Relaxed surfaces of Ca2RuNbO7 (Ima2)

Miller indices refer to the conventional cell with roughly a = 10.2 Å, b = 7.5 Å, c = 7.3 Å. A slab's termination, or an adsorbate's site, needn't be the most stable one. Unless it was free, the lattice is the bulk crystal's, which may come from another functional.

A (101) slab (8 Ca, 4 Nb, 28 O and 4 Ru atoms), relaxed in r2SCAN with the first 19 atoms held:
44
Lattice="7.3017 0 0 3.549 6.3812 0 0 0 26.5826" pbc="T T F"
O 5.246 5.047 11.431
O 3.611 2.739 11.518
Nb 1.759 3.083 11.912
Ru 5.434 3.196 12.022
Ca 7.288 6.178 11.969
Ca 10.843 6.376 11.994
O 7.246 3.714 12.498
O 5.591 1.326 12.562
O 1.663 1.594 13.126
O 9.583 4.364 13.457
O 5.068 3.528 13.901
O 3.36 0.014 14.404
O 4.096 6.087 14.491
Ca 5.34 1.248 14.943
Nb 3.497 4.302 14.885
Ru 1.833 1.078 14.995
Ca 7.241 4.259 14.967
O 7.577 2.124 15.535
O 3.166 2.409 15.471
O 5.831 1.925 7.666
O 1.508 1.227 8.096
O 7.82 3.98 8.59
O 3.21 4.29 8.612
Nb 7.267 2.041 8.755
Ca 3.797 2.097 8.843
Ca 5.306 5.432 9.107
Ru 9.058 5.267 9.218
O 6.804 0.242 9.643
O 7.497 6.368 9.596
O 5.836 2.842 10.193
O 8.419 2.023 10.588
O 9.124 4.93 11.05
O 9.335 4.998 16.075
O 4.915 4.108 16.408
O 1.952 0.607 16.948
O 5.427 0.862 17.439
Ca 7.455 1.861 17.818
Ca 3.664 2.193 17.751
O 7.248 5.112 17.81
Ru 9.174 5.351 17.912
Nb 5.357 5.02 17.958
O 9.267 3.562 18.448
O 3.683 5.879 18.559
O 5.286 3.518 18.968

A (010) slab (12 Ca, 6 Nb, 42 O and 6 Ru atoms), relaxed in r2SCAN:
66
Lattice="7.2988 0 0 0 10.2559 0 0 0 26.1243" pbc="T T F"
Ca 7.248 4.647 7.686
O 5.118 1.047 7.786
O 2.175 1.092 7.81
O 5.167 3.891 7.932
O 2.071 3.981 7.957
Ru 3.644 0.157 8.075
O 7.285 2.624 8.788
Nb 1.854 2.699 9.199
Nb 5.383 2.687 9.262
O 3.647 6.587 9.308
O 3.639 9.055 9.264
O 7.285 6.044 9.403
O 0.009 9.242 9.547
Ca 1.659 7.66 9.745
Ca 5.629 7.674 9.741
O 3.615 2.585 10.124
O 5.802 1.113 10.569
O 1.468 1.163 10.662
O 1.462 3.906 10.727
O 5.81 3.924 10.688
Ru 7.281 0.081 11.089
Ru 7.281 5.1 11.216
Ca 3.655 5.174 11.18
Ca 3.664 0.135 11.265
O 1.414 6.313 11.673
O 5.848 6.315 11.663
O 5.774 9.046 11.691
O 1.487 9.058 11.713
O 3.638 7.54 12.379
Ca 1.741 2.553 12.81
O 7.234 1.052 12.861
O 7.262 4.212 12.905
Nb 1.827 7.75 13.056
Nb 5.476 7.75 13.066
O 3.613 4.212 13.218
O 3.585 1.052 13.261
Ca 5.391 2.553 13.312
O 7.287 7.539 13.742
O 5.064 6.314 14.45
O 2.125 9.047 14.431
O 5.138 9.058 14.409
O 2.199 6.315 14.459
Ca 0.014 0.136 14.858
Ru 3.632 5.1 14.907
Ca 0.007 5.174 14.942
Ru 3.632 0.081 15.033
O 2.161 3.924 15.434
O 5.112 3.906 15.396
O 5.117 1.164 15.46
O 2.153 1.113 15.553
O 7.265 2.585 15.999
Ca 1.98 7.675 16.38
Ca 5.309 7.66 16.377
O 3.659 9.243 16.575
O 3.636 6.044 16.719
O 7.297 6.588 16.813
Nb 1.735 2.687 16.861
Nb 5.505 2.7 16.923
O 7.29 9.055 16.859
O 3.636 2.625 17.335
Ru 7.294 0.157 18.048
O 1.518 3.892 18.19
O 5.721 3.981 18.165
O 1.469 1.048 18.336
O 5.825 1.092 18.311
Ca 3.599 4.647 18.436

A (001) slab (12 Ca, 6 Nb, 42 O and 6 Ru atoms), relaxed in r2SCAN with the first 28 atoms held:
66
Lattice="7.4029 0 0 0 10.2559 0 0 0 25.9682" pbc="T T F"
Ca 2.07 2.564 10.727
Ca 5.333 7.692 10.727
O 6.872 1.177 11.159
O 6.872 3.951 11.159
O 0.531 6.305 11.159
O 0.531 9.079 11.159
Ru 0 0 12.616
Ca 3.701 0 12.582
O 1.691 0.975 12.585
O 4.797 2.564 12.552
O 1.691 4.153 12.585
Ru 0 5.128 12.616
Ca 3.701 5.128 12.582
O 5.712 6.103 12.585
O 2.606 7.692 12.552
O 5.712 9.28 12.585
O 6.931 1.21 14.061
O 6.931 3.918 14.061
O 0.472 6.338 14.061
O 0.472 9.046 14.061
Nb 5.468 2.564 14.306
Nb 1.935 7.692 14.306
Ca 1.631 2.564 14.376
Ca 5.772 7.692 14.376
O 4.232 1.177 14.809
O 4.232 3.951 14.809
O 3.171 6.305 14.809
O 3.171 9.079 14.809
O 4.221 4.134 7.541
O 3.184 9.263 7.54
O 6.387 2.699 8.896
Ru 3.78 4.99 8.941
O 1.017 7.829 8.896
Ru 3.623 10.118 8.94
O 2.113 0.939 9.057
O 2.022 4.533 9.095
Ca 7.253 4.975 9.134
O 5.291 6.067 9.057
O 5.382 9.661 9.096
Ca 0.15 10.104 9.134
O 4.124 3.922 10.45
O 3.28 9.05 10.449
O 4.132 1.272 10.453
Nb 5.627 2.47 10.519
O 3.271 6.399 10.453
Nb 1.776 7.598 10.519
Ca 7.352 5.118 15.935
Ca 0.051 10.246 15.935
O 6.478 2.615 16.228
O 1.925 4.061 16.199
O 0.924 7.743 16.228
O 5.478 9.189 16.199
Ru 3.616 5.068 16.311
Ru 3.787 10.196 16.311
O 2.099 0.916 16.53
O 5.304 6.044 16.53
O 4.797 0.891 17.931
Nb 5.627 2.534 17.88
O 4.157 3.73 17.877
O 2.606 6.019 17.93
Nb 1.776 7.662 17.88
O 3.246 8.858 17.876
Ca 1.985 2.707 17.951
Ca 5.418 7.835 17.951
O 7.145 2.757 18.88
O 0.258 7.885 18.88

A (110) slab (8 Ca, 4 Nb, 28 O and 4 Ru atoms, net moment 1.1 μB), relaxed in r2SCAN with the first 19 atoms held:
44
Lattice="7.3017 0 0 -3.6537 6.3218 0 0 0 26.9967" pbc="T T F"
O -1.75 5.238 11.334
O 1.651 5.785 11.302
O 3.889 1.984 11.593
Ca 3.51 4.348 12.215
Ru 5.416 1.067 12.393
Ca -0.044 4.257 12.393
Ca 1.909 1.059 12.571
O 6.974 0.204 13.194
O 4.083 0.168 13.484
O 5.587 2.65 13.513
O 1.658 3.272 13.452
O -1.275 5.002 14.782
O 2.182 1.265 15.069
O 3.639 3.774 15.136
Nb -1.811 3.287 15.326
Ca 0.008 0.014 15.395
Ru 1.815 3.145 15.395
Nb 3.752 0.077 15.463
O 1.447 5.039 15.653
O 2.059 4.738 7.342
O 5.908 0.902 8.841
O -1.467 3.45 9.026
Nb 1.843 5.274 8.967
O -0.106 5.869 8.983
Ca 3.735 2.036 9.324
O 1.404 0.891 9.412
Ru -1.83 5.271 9.495
Nb -0.078 2.124 9.574
O 1.193 3.524 9.74
O 3.615 4.632 9.69
O -0.421 2.055 11.373
O -0.001 2.522 15.714
O 4.982 1.422 15.936
O 2.019 3.061 17.323
O -1.874 3.588 17.315
O -0.45 6.19 17.28
O -3.048 6.275 17.662
Ca -0.079 2.239 18.141
Ca 3.891 2.025 18.224
Ca 1.898 5.291 18.428
Ru -1.945 5.043 18.503
O 5.632 1.032 18.937
O -0.386 4.579 19.265
O 4.001 4.238 19.383

A (112) slab (16 Ca, 8 Nb, 56 O and 8 Ru atoms), relaxed in r2SCAN with the first 36 atoms held:
88
Lattice="7.3017 0 0 3.4499 12.169 0 0 0 28.3813" pbc="T T F"
Ru 1.734 6.082 11.664
Ca 5.241 6.256 11.701
O 4.969 8.754 11.906
O 9.484 9.701 11.928
O 3.611 2.629 12.56
O 7.478 6.73 12.646
O 3.067 7.011 12.73
O 5.591 0.886 12.781
Nb 1.759 2.737 13.072
O 1.846 4.743 13.068
Nb 3.398 8.948 13.143
Ru 5.434 2.781 13.223
Ca 7.142 8.87 13.194
O 1.663 0.843 13.403
O 5.246 4.685 13.612
O 3.997 10.699 13.672
O 6.81 11.01 13.747
O 7.246 3 13.891
O 4.771 8.048 14.41
O 9.351 8.913 14.515
Ca 7.288 5.409 14.635
Ca 3.541 5.57 14.753
Ru 5.283 11.649 14.782
Ca 8.79 11.824 14.82
O 5.068 2.152 15.025
O 2.281 3.099 15.046
O 7.16 8.196 15.678
O 0.275 0.129 15.765
O 3.166 0.409 15.848
O 1.838 6.453 15.899
Nb 5.308 8.304 16.19
O 5.395 10.311 16.186
Nb 3.497 2.347 16.262
Ca 7.241 2.269 16.312
Ru 8.983 8.349 16.341
O 5.212 6.411 16.522
O 5.625 0.539 7.287
O 8.196 8.987 8.276
O 1.404 3.056 8.735
Ca 1.742 0.797 8.828
O 5.707 3.088 8.776
Ca 7.569 6.883 8.78
Ru 5.481 0.956 8.917
O 3.612 9.378 9.461
O 3.76 1.178 9.651
O 5.72 7.619 9.662
O 7.074 1.212 9.837
Nb 9.018 9.45 9.814
Nb 7.265 3.351 9.873
O 8.929 11.414 9.927
Ca 3.73 3.35 10.224
Ru 5.386 9.374 10.217
O 7.637 5.19 10.346
O 8.93 7.541 10.391
O 5.225 11.32 10.386
O 3.223 5.388 10.749
O 7.17 9.643 10.865
O 1.233 2.59 11.298
O 5.862 3.327 11.417
Ca 7.192 11.958 11.593
Ca 3.425 12.001 11.71
O 8.822 10.262 16.632
O 4.094 4.102 16.713
O 6.895 4.414 16.828
O 3.534 8.589 17.121
O 4.969 1.323 17.35
Ca 3.511 10.948 17.609
O 2.257 2.448 17.807
Ca 8.762 5.396 17.833
Ca 7.073 10.905 17.816
Ru 5.369 4.959 17.888
O 8.57 7.724 18.067
O 6.096 8.84 18.148
O 7.377 1.498 18.8
O 3.668 5.554 18.937
O 5.458 3.485 19.049
O 6.707 5.869 18.996
Nb 5.509 1.232 19.102
O 9.03 11.575 19.159
O 5.455 11.925 19.198
Ru 1.941 1.527 19.409
Ca 3.124 7.768 19.52
Nb 6.738 7.698 19.586
O 3.948 1.607 20.132
Ca 3.767 3.864 20.412
O 5.192 7.78 20.546
O 8.234 7.953 20.596
O 1.699 2.707 20.691
